Relaxed crystal structures

Bi2Ge2O7 (I-42d), relaxed in r2SCAN:
{"group": "I-42d", "cell": {"a": 7.224, "c": 10.158}, "sites": [["Bi", "8d", 0.0408, 0.25, 0.125], ["Ge", "8d", 0.5019, 0.25, 0.125], ["O", "4a", 0, 0, 0], ["O", "8c", 0, 0, 0.305], ["O", "16e", 0.1894, 0.6966, 0.7536]]}

BiNbO4 (Cc), relaxed in r2SCAN:
{"group": "Cc", "cell": {"a": 12.153, "b": 4.978, "c": 5.689, "beta": 100.56}, "sites": [["Bi", "4a", 0, 0.2812, 0.25], ["Nb", "4a", 0.2544, 0.2589, 0.0257], ["O", "4a", 0.2096, -0.0184, 0.7376], ["O", "4a", 0.8146, 1.0266, 0.2508], ["O", "4a", 0.1055, 0.4111, 0.9431], ["O", "4a", 0.9112, 0.5911, 0.0408]]}
